Relaxed surfaces of Na2Mo6S3Se3 (P-3)

Miller indices refer to the conventional cell with roughly a = 8.5 Å, c = 8.9 Å. A slab's termination, or an adsorbate's site, needn't be the most stable one. Unless it was free, the lattice is the bulk crystal's, which may come from another functional.

A (12-30) slab (48 Mo, 16 Na, 24 S and 24 Se atoms), relaxed in r2SCAN+rVV10 with the first 66 atoms held:
112
Lattice="8.8741 0 0 0 22.4646 0 0 0 29.218" pbc="T T F"
Mo 3.307 1.657 11.698
Mo 7.764 1.663 11.7
S 7.776 21.637 11.679
Se 3.323 4.277 11.789
S 1.098 13.496 11.776
S 7.776 4.155 11.884
Se 5.551 13.373 11.871
Mo 1.11 15.988 11.959
Mo 5.567 15.994 11.962
S 1.098 18.478 11.981
Se 5.551 18.622 12.039
Na 0.903 6.418 12.293
Na 5.771 6.418 12.293
Mo 1.11 0.318 12.41
Mo 5.567 0.313 12.413
Mo 1.11 2.949 12.51
Mo 5.567 2.949 12.504
Se 5.551 9.725 12.969
S 1.098 9.746 13.122
S 7.776 15.928 13.317
Se 3.323 15.949 13.47
Mo 3.307 0.261 13.935
Mo 7.764 0.26 13.929
Mo 3.307 2.896 14.025
Mo 7.764 2.891 14.029
Na 3.103 19.255 14.146
Na 7.971 19.255 14.146
Se 3.323 7.052 14.399
S 7.776 7.196 14.458
Mo 3.307 9.68 14.477
Mo 7.764 9.686 14.48
Se 3.323 12.301 14.568
S 1.098 21.519 14.555
Mo 1.11 1.547 14.738
Mo 5.567 1.552 14.741
S 7.776 12.178 14.663
Se 5.551 21.396 14.65
S 1.098 4.037 14.76
Se 5.551 4.18 14.819
Na 0.903 14.442 15.072
Na 5.771 14.442 15.072
Mo 1.11 8.341 15.189
Mo 5.567 8.336 15.193
Mo 1.11 10.972 15.289
Mo 5.567 10.972 15.283
Se 5.551 17.748 15.748
S 1.098 17.769 15.901
S 7.776 1.486 16.096
Se 3.323 1.507 16.249
Mo 3.307 8.284 16.714
Mo 7.764 8.283 16.708
Mo 3.307 10.919 16.805
Mo 7.764 10.914 16.808
Na 3.103 4.814 16.925
Na 7.971 4.814 16.925
Se 3.323 15.075 17.179
S 7.776 15.219 17.237
S 1.098 7.077 17.334
Mo 3.307 17.703 17.256
Mo 7.764 17.709 17.259
Se 3.323 20.324 17.347
Se 5.551 6.955 17.429
S 7.776 20.201 17.442
Mo 1.11 9.57 17.518
Mo 5.567 9.575 17.52
S 1.098 12.06 17.539
Se 5.552 16.129 7.423
S 1.113 16.13 7.589
Se 3.332 13.44 8.865
S 7.77 13.601 8.942
Mo 3.32 16.077 8.887
Mo 7.781 16.086 8.894
Se 3.33 18.713 8.976
S 7.773 18.597 9.096
Mo 1.103 14.745 9.62
Mo 5.566 14.742 9.619
Mo 1.107 17.36 9.713
Mo 5.562 17.367 9.706
Na 5.706 20.652 9.808
Na 0.967 20.557 9.921
Se 5.545 1.686 10.195
S 1.105 1.698 10.37
Mo 3.323 14.717 11.144
Mo 7.778 14.719 11.138
Mo 3.325 17.332 11.226
Mo 7.776 17.329 11.236
Na 3.176 11.526 11.636
Se 3.325 21.496 11.622
Na 7.907 11.565 11.806
Na 0.967 22.132 17.412
Se 5.549 12.201 17.597
Na 5.699 22.171 17.582
Mo 1.098 16.368 17.982
Mo 5.549 16.365 17.992
Mo 1.097 18.977 18.08
Mo 5.551 18.98 18.074
S 7.77 9.535 18.848
Se 3.329 9.547 19.023
Na 7.907 13.14 19.297
Na 3.168 13.045 19.411
Mo 3.312 16.33 19.512
Mo 7.768 16.337 19.505
Mo 3.309 18.955 19.599
Mo 7.772 18.952 19.598
S 1.101 15.1 20.122
Se 5.545 14.984 20.242
Mo 1.093 17.611 20.324
Mo 5.554 17.62 20.331
S 1.104 20.096 20.276
Se 5.542 20.256 20.353
S 7.761 17.567 21.629
Se 3.322 17.567 21.795

A (13-40) slab (60 Mo, 20 Na, 30 S and 30 Se atoms), relaxed in r2SCAN+rVV10 with the first 78 atoms held:
140
Lattice="8.8741 0 0 0 30.6141 0 0 0 29.0306" pbc="T T F"
S 1.098 10.454 11.64
S 1.098 27.289 11.75
Mo 1.11 1 11.786
Mo 5.567 0.995 11.79
Na 3.103 20.017 11.796
Na 7.971 20.017 11.796
Se 5.551 27.437 11.795
S 1.098 22.308 11.998
Mo 1.11 24.807 11.954
Mo 5.567 24.813 11.957
Se 5.551 22.195 12.104
Se 3.323 13.129 12.848
Mo 3.307 10.511 12.995
Mo 7.764 10.517 12.997
S 7.776 13.016 12.953
Mo 3.307 3.715 13.161
Mo 7.764 3.71 13.165
Se 3.323 7.887 13.156
S 7.776 8.035 13.202
Na 0.903 15.307 13.156
Na 5.771 15.307 13.156
Mo 3.307 1.081 13.311
Mo 7.764 1.08 13.304
S 7.776 24.87 13.312
Se 5.551 18.661 13.528
Se 3.323 24.905 13.463
Mo 1.11 11.872 13.687
Mo 5.567 11.871 13.681
S 1.098 18.696 13.679
S 1.098 4.917 13.789
Se 5.551 5.065 13.835
Mo 1.11 9.242 13.826
Mo 5.567 9.238 13.83
Na 3.103 28.259 13.835
Na 7.971 28.259 13.835
Mo 1.11 2.435 13.994
Mo 5.567 2.441 13.996
S 1.098 30.551 14.038
Se 5.551 30.437 14.143
Se 3.323 21.371 14.887
Mo 3.307 18.753 15.035
Mo 7.764 18.759 15.037
S 7.776 21.258 14.993
Mo 3.307 11.957 15.201
Mo 7.764 11.952 15.205
Se 3.323 16.129 15.196
S 7.776 16.278 15.241
Na 0.903 23.549 15.195
Na 5.771 23.549 15.195
Mo 7.764 9.323 15.344
S 7.776 2.498 15.351
Mo 3.307 9.324 15.35
Se 3.323 2.533 15.502
Se 5.551 26.904 15.568
Mo 1.11 20.114 15.726
Mo 5.567 20.113 15.72
S 1.098 26.938 15.719
S 1.098 13.159 15.829
Na 3.103 5.887 15.875
Na 7.971 5.887 15.875
Se 5.551 13.307 15.874
Mo 1.11 17.485 15.865
Mo 5.567 17.48 15.869
Mo 1.11 10.677 16.033
Mo 5.567 10.683 16.035
S 1.098 8.179 16.077
Se 5.551 8.065 16.183
Se 3.323 29.614 16.927
S 7.776 29.5 17.032
Mo 3.307 26.996 17.074
Mo 7.764 27.001 17.076
Na 0.903 1.177 17.235
Na 5.771 1.177 17.235
Mo 3.307 20.199 17.24
Mo 7.764 20.194 17.244
Se 3.323 24.372 17.235
S 7.776 24.52 17.281
S 7.776 10.741 17.391
Se 5.553 24.509 7.428
S 1.113 24.529 7.593
Se 3.33 27.23 8.728
Mo 3.32 24.597 8.892
Mo 7.781 24.604 8.899
S 7.773 27.124 8.857
Se 3.331 21.955 9.123
S 7.772 22.117 9.191
Se 5.548 2.15 9.449
Na 5.706 29.244 9.392
Na 0.965 29.159 9.516
S 1.107 2.176 9.62
Mo 1.106 25.954 9.591
Mo 5.562 25.959 9.584
Mo 1.103 23.343 9.747
Mo 5.565 23.338 9.748
Se 3.327 4.893 10.798
Mo 3.311 2.265 10.939
Mo 7.772 2.273 10.942
S 7.767 4.786 10.924
Mo 3.325 26.069 11.099
Mo 7.777 26.066 11.109
Se 3.325 30.26 11.118
S 7.775 30.412 11.165
Mo 3.323 23.449 11.27
Mo 7.778 23.451 11.267
Na 5.7 6.966 11.434
Na 0.966 6.874 11.543
Se 5.544 10.397 11.49
Mo 1.105 3.612 11.633
Mo 5.561 3.615 11.63
Mo 3.313 17.58 17.401
Mo 7.769 17.583 17.398
Se 3.33 10.797 17.541
Na 7.908 14.32 17.488
Na 3.174 14.229 17.596
Mo 1.096 28.357 17.763
Mo 5.551 28.359 17.761
S 1.1 21.397 17.866
Se 5.549 21.548 17.912
Mo 1.098 25.743 17.922
Mo 5.549 25.74 17.932
S 1.107 16.408 18.107
Mo 1.103 18.922 18.088
Mo 5.563 18.929 18.091
Se 5.547 16.302 18.232
Mo 3.309 28.47 19.282
Mo 7.771 28.465 19.283
S 7.768 19.019 19.41
Mo 3.313 25.849 19.447
Mo 7.768 25.854 19.439
Na 7.909 22.649 19.515
Se 3.326 19.044 19.581
Na 3.168 22.564 19.639
S 1.103 29.691 19.84
Se 5.544 29.854 19.908
Mo 1.093 27.204 20.132
Mo 5.554 27.211 20.139
S 1.101 24.684 20.173
Se 5.544 24.578 20.302
S 7.761 27.279 21.438
Se 3.322 27.299 21.603
